Relaxed crystal structures

Hf2SnP (P63/mmc), relaxed in r2SCAN:
{"group": "P6_3/mmc", "cell": {"a": 3.654, "c": 14.17}, "sites": [["Hf", "4f", "1/3", "2/3", 0.5997], ["Sn", "2c", "1/3", "2/3", 0.25], ["P", "2a", 0, 0, 0]]}

LiHf36Sn18P17 (P-3m1), relaxed in r2SCAN:
{"group": "P-3m1", "cell": {"a": 10.911, "c": 14.296}, "sites": [["Li", "1a", 0, 0, 0], ["Hf", "6i", 0.1117, 0.8883, 0.4003], ["Hf", "6i", 0.1129, 0.8871, 0.1041], ["Hf", "6i", 0.2208, 0.7792, 0.9], ["Hf", "6i", 0.2227, 0.7773, 0.5988], ["Hf", "6i", 0.4448, 0.5552, 0.0978], ["Hf", "6i", 0.4446, 0.5554, 0.4007], ["Sn", "6i", 0.1105, 0.8895, 0.7486], ["Sn", "6i", 0.2234, 0.7766, 0.2493], ["Sn", "6i", 0.4445, 0.5555, 0.7502], ["P", "1b", 0, 0, 0.5], ["P", "2d", "1/3", "2/3", 0.4992], ["P", "2d", "1/3", "2/3", 0.9982], ["P", "6g", 0.3312, 0, 0], ["P", "6h", 0.3332, 0, 0.5]]}

Hf36MoSn18P17 (P-3m1), relaxed in r2SCAN:
{"group": "P-3m1", "cell": {"a": 11.02, "c": 14.139}, "sites": [["Hf", "6i", 0.1111, 0.8889, 0.3998], ["Hf", "6i", 0.113, 0.887, 0.1017], ["Hf", "6i", 0.2231, 0.7769, 0.5987], ["Hf", "6i", 0.2228, 0.7772, 0.9008], ["Hf", "6i", 0.4441, 0.5559, 0.0996], ["Hf", "6i", 0.4449, 0.5551, 0.4005], ["Mo", "1a", 0, 0, 0], ["Sn", "6i", 0.1123, 0.8877, 0.749], ["Sn", "6i", 0.2236, 0.7764, 0.2503], ["Sn", "6i", 0.4443, 0.5557, 0.7502], ["P", "1b", 0, 0, 0.5], ["P", "2d", "1/3", "2/3", 0.0006], ["P", "2d", "1/3", "2/3", 0.4984], ["P", "6g", 0.335, 0, 0], ["P", "6h", 0.3327, 0, 0.5]]}

Hf36CuSn18P17 (P-3m1), relaxed in r2SCAN:
{"group": "P-3m1", "cell": {"a": 10.927, "c": 14.272}, "sites": [["Hf", "6i", 0.1108, 0.8892, 0.102], ["Hf", "6i", 0.1116, 0.8884, 0.4008], ["Hf", "6i", 0.2212, 0.7788, 0.9005], ["Hf", "6i", 0.2226, 0.7774, 0.5989], ["Hf", "6i", 0.4445, 0.5555, 0.0988], ["Hf", "6i", 0.4446, 0.5554, 0.4003], ["Cu", "1a", 0, 0, 0], ["Sn", "6i", 0.111, 0.889, 0.7486], ["Sn", "6i", 0.2225, 0.7775, 0.2494], ["Sn", "6i", 0.4443, 0.5557, 0.7505], ["P", "1b", 0, 0, 0.5], ["P", "2d", "1/3", "2/3", 0.4991], ["P", "2d", "1/3", "2/3", 0.9992], ["P", "6g", 0.3323, 0, 0], ["P", "6h", 0.3336, 0, 0.5]]}

Hf36RuSn18P17 (P-3m1), no spin, relaxed in r2SCAN:
{"group": "P-3m1", "cell": {"a": 11.009, "c": 14.144}, "sites": [["Hf", "6i", 0.1106, 0.8894, 0.1008], ["Hf", "6i", 0.1109, 0.8891, 0.4], ["Hf", "6i", 0.2225, 0.7775, 0.901], ["Hf", "6i", 0.2233, 0.7767, 0.5985], ["Hf", "6i", 0.4441, 0.5559, 0.1], ["Hf", "6i", 0.4449, 0.5551, 0.3999], ["Ru", "1a", 0, 0, 0], ["Sn", "6i", 0.113, 0.887, 0.7484], ["Sn", "6i", 0.2226, 0.7774, 0.25], ["Sn", "6i", 0.4442, 0.5558, 0.7505], ["P", "1b", 0, 0, 0.5], ["P", "2d", "1/3", "2/3", 0.4978], ["P", "2d", "1/3", "2/3", 1.001], ["P", "6g", 0.3346, 0, 0], ["P", "6h", 0.3331, 0, 0.5]]}

Hf36CuSn18P17 (P-3m1), relaxed in PBEsol:
{"group": "P-3m1", "cell": {"a": 10.752, "c": 14.376}, "sites": [["Hf", "6i", 0.1114, 0.8886, 0.1019], ["Hf", "6i", 0.1116, 0.8884, 0.4013], ["Hf", "6i", 0.2213, 0.7787, 0.9008], ["Hf", "6i", 0.2225, 0.7775, 0.5986], ["Hf", "6i", 0.4446, 0.5554, 0.0981], ["Hf", "6i", 0.4445, 0.5555, 0.401], ["Cu", "1a", 0, 0, 0], ["Sn", "6i", 0.1105, 0.8895, 0.7488], ["Sn", "6i", 0.2228, 0.7772, 0.2495], ["Sn", "6i", 0.4444, 0.5556, 0.7503], ["P", "1b", 0, 0, 0.5], ["P", "2d", "1/3", "2/3", 0.4995], ["P", "2d", "1/3", "2/3", 0.9991], ["P", "6g", 0.3318, 0, 0], ["P", "6h", 0.3336, 0, 0.5]]}

Hf36RhSn18P17 (P-3m1), relaxed in r2SCAN:
{"group": "P-3m1", "cell": {"a": 10.999, "c": 14.158}, "sites": [["Hf", "6i", 0.1112, 0.8888, 0.4], ["Hf", "6i", 0.1116, 0.8884, 0.1021], ["Hf", "6i", 0.222, 0.778, 0.9009], ["Hf", "6i", 0.223, 0.777, 0.5988], ["Hf", "6i", 0.4441, 0.5559, 0.0996], ["Hf", "6i", 0.4448, 0.5552, 0.4002], ["Rh", "1a", 0, 0, 0], ["Sn", "6i", 0.1124, 0.8876, 0.7485], ["Sn", "6i", 0.2231, 0.7769, 0.2501], ["Sn", "6i", 0.4443, 0.5557, 0.7506], ["P", "1b", 0, 0, 0.5], ["P", "2d", "1/3", "2/3", 0.0002], ["P", "2d", "1/3", "2/3", 0.4984], ["P", "6g", 0.3338, 0, 0], ["P", "6h", 0.3331, 0, 0.5]]}

Hf36GaSn18P17 (P-3m1), relaxed in r2SCAN:
{"group": "P-3m1", "cell": {"a": 10.956, "c": 14.23}, "sites": [["Hf", "6i", 0.1114, 0.8886, 0.4], ["Hf", "6i", 0.114, 0.886, 0.1035], ["Hf", "6i", 0.2223, 0.7777, 0.599], ["Hf", "6i", 0.2219, 0.7781, 0.9003], ["Hf", "6i", 0.4445, 0.5555, 0.0992], ["Hf", "6i", 0.4446, 0.5554, 0.4013], ["Ga", "1a", 0, 0, 0], ["Sn", "6i", 0.1116, 0.8884, 0.7493], ["Sn", "6i", 0.2241, 0.7759, 0.2507], ["Sn", "6i", 0.4444, 0.5556, 0.7499], ["P", "1b", 0, 0, 0.5], ["P", "2d", "1/3", "2/3", 0.4999], ["P", "2d", "1/3", "2/3", 0.9997], ["P", "6g", 0.3328, 0, 0], ["P", "6h", 0.3328, 0, 0.5]]}

Hf36Sn18GeP17 (P-3m1), relaxed in r2SCAN:
{"group": "P-3m1", "cell": {"a": 10.971, "c": 14.196}, "sites": [["Hf", "6i", 0.1114, 0.8886, 0.3999], ["Hf", "6i", 0.1143, 0.8857, 0.1029], ["Hf", "6i", 0.2221, 0.7779, 0.5994], ["Hf", "6i", 0.2222, 0.7778, 0.9002], ["Hf", "6i", 0.4444, 0.5556, 0.0994], ["Hf", "6i", 0.4445, 0.5555, 0.4014], ["Sn", "6i", 0.1114, 0.8886, 0.7497], ["Sn", "6i", 0.2243, 0.7757, 0.251], ["Sn", "6i", 0.4445, 0.5555, 0.7498], ["Ge", "1a", 0, 0, 0], ["P", "1b", 0, 0, 0.5], ["P", "2d", "1/3", "2/3", 0.5005], ["P", "2d", "1/3", "2/3", 0.9997], ["P", "6g", 0.3332, 0, 0], ["P", "6h", 0.3327, 0, 0.5]]}

Hf36AlSn18P17 (P-3m1), relaxed in r2SCAN:
{"group": "P-3m1", "cell": {"a": 10.962, "c": 14.229}, "sites": [["Hf", "6i", 0.1114, 0.8886, 0.3998], ["Hf", "6i", 0.1151, 0.8849, 0.1047], ["Hf", "6i", 0.2225, 0.7775, 0.5987], ["Hf", "6i", 0.222, 0.778, 0.9003], ["Hf", "6i", 0.4446, 0.5554, 0.0992], ["Hf", "6i", 0.4447, 0.5553, 0.4014], ["Al", "1a", 0, 0, 0], ["Sn", "6i", 0.1119, 0.8881, 0.7491], ["Sn", "6i", 0.2245, 0.7755, 0.2509], ["Sn", "6i", 0.4443, 0.5557, 0.7498], ["P", "1b", 0, 0, 0.5], ["P", "2d", "1/3", "2/3", 0.4995], ["P", "2d", "1/3", "2/3", 0.9999], ["P", "6g", 0.3327, 0, 0], ["P", "6h", 0.3326, 0, 0.5]]}

Hf36Sn18SbP17 (P-3m1), relaxed in r2SCAN:
{"group": "P-3m1", "cell": {"a": 11.048, "c": 14.105}, "sites": [["Hf", "6i", 0.1117, 0.8883, 0.3985], ["Hf", "6i", 0.1217, 0.8783, 0.1073], ["Hf", "6i", 0.2216, 0.7784, 0.6003], ["Hf", "6i", 0.2226, 0.7774, 0.8991], ["Hf", "6i", 0.4438, 0.5562, 0.099], ["Hf", "6i", 0.4443, 0.5557, 0.4039], ["Sn", "6i", 0.1111, 0.8889, 0.7504], ["Sn", "6i", 0.2282, 0.7718, 0.2536], ["Sn", "6i", 0.4455, 0.5545, 0.7494], ["Sb", "1a", 0, 0, 0], ["P", "1b", 0, 0, 0.5], ["P", "2d", "1/3", "2/3", 0.5029], ["P", "2d", "1/3", "2/3", 0.9984], ["P", "6g", 0.3343, 0, 0], ["P", "6h", 0.3315, 0, 0.5]]}
